Relaxed structures: P42/mnm RuO2(100) on Pm-3m NbIr3(110)

3 cells of RuO2(100) on 2 of NbIr3(110), with [01-1] along [1-10]; the film is strained by +2.1% and +0.5% in the plane and −1.6% along its normal. The learned potential PET-MAD placed the film on the substrate, for up to three pairs of terminations. DFT then relaxed up to 6 Å on each side of the interface, with the rest of the substrate held and the rest of the film rigid, and the same atoms of each slab alone.

The interface (30 Ir, 10 Nb, 36 O and 18 Ru atoms), relaxed in r2SCAN+rVV10:
94
Lattice="0 5.4981 0 -7.7755 0 0 0 0 40.32" pbc="T T F"
Ir -5.83 1.362 6.989
Ir -1.942 1.362 6.989
Ir -5.828 4.139 6.988
Ir -1.94 4.139 6.988
Nb -7.774 0.004 8.145
Nb -3.886 0.004 8.145
Ir -7.773 2.75 8.267
Ir -3.885 2.75 8.267
Ir -5.83 1.368 9.62
Ir -1.943 1.368 9.62
Ir -5.833 4.126 9.621
Ir -1.945 4.126 9.621
Ir -3.888 0.001 10.989
Ir 0 0.001 10.989
Nb -3.887 2.751 10.955
Nb 0.001 2.751 10.955
Ir -5.832 1.375 12.351
Ir -1.944 1.375 12.351
Ir -5.832 4.124 12.351
Ir -1.944 4.124 12.351
Nb -3.888 0 13.726
Nb 0 0 13.726
Ir -3.888 2.749 13.726
Ir 0 2.749 13.726
Ir -5.833 1.372 15.095
Ir -1.952 1.363 15.085
Ir -5.84 4.126 15.1
Ir -1.946 4.132 15.086
Ir -7.764 0.001 16.433
Nb -3.906 2.727 16.447
Ir -3.916 0.004 16.5
Nb -7.729 2.754 16.566
Ir -1.965 1.404 17.773
Ir -5.801 4.113 17.841
Ir -1.959 4.101 17.774
Ir -5.848 1.373 17.875
Ir -3.822 2.903 19.127
Nb -0.072 5.407 19.134
Ir -0.097 2.606 19.223
Nb -3.414 0.154 19.596
O -6.932 3.978 20.487
O -1.774 0.043 20.62
O -4.411 1.75 20.649
Ru -2.473 1.888 21.368
Ru -5.094 3.695 21.366
Ru -7.624 0.147 21.56
O -0.648 1.781 22.235
O -3.273 3.523 22.182
O -5.786 5.392 22.162
O -3.248 0.775 22.779
O -5.845 2.637 22.811
O -0.683 4.411 22.782
Ru -5.04 0.992 23.601
Ru -7.634 2.839 23.637
Ru -2.476 4.633 23.577
O -4.262 4.853 24.441
O -6.848 1.187 24.459
O -1.679 3.021 24.461
O -1.677 0.266 24.937
O -4.258 2.11 24.957
O -6.846 3.954 24.964
Ru -7.659 0.06 25.806
Ru -2.474 1.887 25.803
Ru -5.058 3.731 25.809
O -0.682 1.674 26.662
O -3.274 3.506 26.662
O -5.866 5.339 26.662
O -3.276 0.758 27.136
O -5.868 2.591 27.136
O -0.684 4.423 27.136
Ru -5.059 0.973 28
Ru -7.651 2.805 28
Ru -2.467 4.638 28
O -6.846 1.196 28.856
O -1.663 3.029 28.856
O -4.254 4.862 28.856
O -1.664 0.281 29.347
O -4.256 2.114 29.347
O -6.848 3.946 29.347
Ru -7.65 0.063 30.206
Ru -2.466 1.896 30.206
Ru -5.058 3.728 30.206
O -0.682 1.671 31.069
O -3.273 3.504 31.069
O -5.865 5.337 31.069
O -3.25 0.782 31.574
O -5.842 2.615 31.574
O -0.659 4.448 31.574
Ru -5.106 0.911 32.416
Ru -7.698 2.743 32.416
Ru -2.514 4.576 32.416
O -6.73 1.366 33.322
O -1.546 3.199 33.322
O -4.138 5.031 33.322

The strained slab of P42/mnm RuO2(100) alone (36 O and 18 Ru atoms), relaxed in r2SCAN+rVV10:
54
Lattice="0 5.4981 0 -7.7755 0 0 0 0 25.92" pbc="T T F"
O -1.546 0.471 6.54
O -4.138 2.304 6.54
O -6.73 4.136 6.54
Ru -7.707 0.007 7.458
Ru -2.523 1.839 7.458
Ru -5.115 3.672 7.458
O -0.666 1.716 8.295
O -3.258 3.549 8.295
O -5.85 5.382 8.295
O -3.283 0.766 8.806
O -5.874 2.599 8.806
O -0.691 4.432 8.806
Ru -5.068 0.99 9.659
Ru -7.659 2.823 9.658
Ru -2.476 4.655 9.659
O -6.859 1.204 10.52
O -1.675 3.036 10.52
O -4.267 4.869 10.52
O -1.676 0.284 11.004
O -4.268 2.117 11.004
O -6.86 3.949 11.004
Ru -7.666 0.06 11.866
Ru -2.483 1.893 11.866
Ru -5.074 3.726 11.866
O -0.693 1.677 12.72
O -3.285 3.51 12.72
O -5.877 5.342 12.72
O -3.288 0.761 13.194
O -5.879 2.594 13.194
O -0.696 4.426 13.194
Ru -5.07 0.976 14.058
Ru -7.662 2.809 14.058
Ru -2.478 4.641 14.058
O -6.857 1.199 14.914
O -1.674 3.032 14.914
O -4.266 4.865 14.914
O -1.675 0.284 15.405
O -4.267 2.117 15.405
O -6.859 3.95 15.405
Ru -7.661 0.066 16.264
Ru -2.477 1.899 16.264
Ru -5.069 3.732 16.264
O -0.693 1.675 17.128
O -3.285 3.507 17.128
O -5.877 5.34 17.128
O -3.262 0.785 17.633
O -5.854 2.618 17.633
O -0.67 4.451 17.633
Ru -5.117 0.914 18.474
Ru -7.709 2.747 18.474
Ru -2.525 4.579 18.474
O -6.741 1.369 19.381
O -1.557 3.202 19.381
O -4.149 5.035 19.381

The interface (30 Ir, 10 Nb, 36 O and 18 Ru atoms), relaxed in r2SCAN+rVV10:
94
Lattice="0 5.4981 0 -7.7755 0 0 0 0 40.32" pbc="T T F"
Nb -7.774 2.751 6.97
Nb -3.886 2.751 6.97
Ir -3.887 5.492 6.984
Ir 0.001 5.492 6.984
Ir -5.832 1.382 8.133
Ir -1.944 1.382 8.133
Ir -5.832 4.11 8.131
Ir -1.944 4.11 8.131
Nb -3.888 0 9.585
Nb 0 0 9.585
Ir -3.889 2.746 9.565
Ir -0.001 2.746 9.565
Ir -5.831 1.375 10.957
Ir -1.944 1.375 10.957
Ir -5.831 4.119 10.959
Ir -1.943 4.119 10.959
Ir -3.888 0 12.335
Ir 0 0 12.335
Nb -3.888 2.749 12.335
Nb 0 2.749 12.335
Ir -5.832 1.375 13.709
Ir -1.944 1.375 13.709
Ir -5.832 4.124 13.709
Ir -1.944 4.124 13.709
Nb -3.887 0.004 15.11
Nb -0.002 0.002 15.113
Ir -0.004 2.74 15.085
Ir -3.887 2.76 15.086
Ir -5.825 1.375 16.431
Ir -1.942 4.115 16.421
Ir -1.948 1.375 16.451
Ir -5.846 4.131 16.455
Ir -3.883 0.018 17.764
Ir -0.006 5.479 17.777
Nb -3.886 2.744 17.907
Nb -0.017 2.769 17.895
Ir -5.803 1.378 19.082
Ir -1.994 4.206 19.103
Ir -1.902 1.386 19.165
Ir -5.891 4.027 19.177
O -5.838 0.051 20.576
O -3.243 3.851 20.62
O -0.771 1.968 20.67
Ru -3.987 0.045 21.404
Ru -6.637 1.898 21.397
Ru -1.391 3.7 21.492
O -4.809 1.726 22.166
O -7.362 3.557 22.194
O -2.177 5.379 22.226
O -7.381 0.787 22.786
O -2.265 2.584 22.76
O -4.785 4.454 22.767
Ru -1.411 0.981 23.601
Ru -4.03 2.811 23.569
Ru -6.577 4.667 23.606
O -3.227 1.185 24.434
O -5.806 3.034 24.447
O -0.612 4.859 24.452
O -5.799 0.294 24.942
O -0.625 2.12 24.937
O -3.214 3.941 24.928
Ru -4.016 0.06 25.79
Ru -6.609 1.9 25.798
Ru -1.429 3.727 25.791
O -4.821 1.676 26.649
O -7.413 3.508 26.649
O -2.229 5.341 26.649
O -7.415 0.76 27.123
O -2.232 2.593 27.123
O -4.824 4.425 27.123
Ru -1.423 0.975 27.987
Ru -4.014 2.808 27.987
Ru -6.606 4.64 27.987
O -3.21 1.198 28.843
O -5.802 3.031 28.843
O -0.618 4.864 28.843
O -5.803 0.283 29.334
O -0.62 2.116 29.334
O -3.211 3.948 29.334
Ru -4.013 0.065 30.193
Ru -6.605 1.898 30.193
Ru -1.421 3.731 30.193
O -4.821 1.673 31.057
O -7.413 3.506 31.057
O -2.229 5.339 31.057
O -7.389 0.784 31.562
O -2.206 2.617 31.562
O -4.798 4.45 31.562
Ru -1.47 0.913 32.403
Ru -4.061 2.745 32.403
Ru -6.653 4.578 32.403
O -3.093 1.368 33.31
O -5.685 3.201 33.31
O -0.502 5.034 33.31
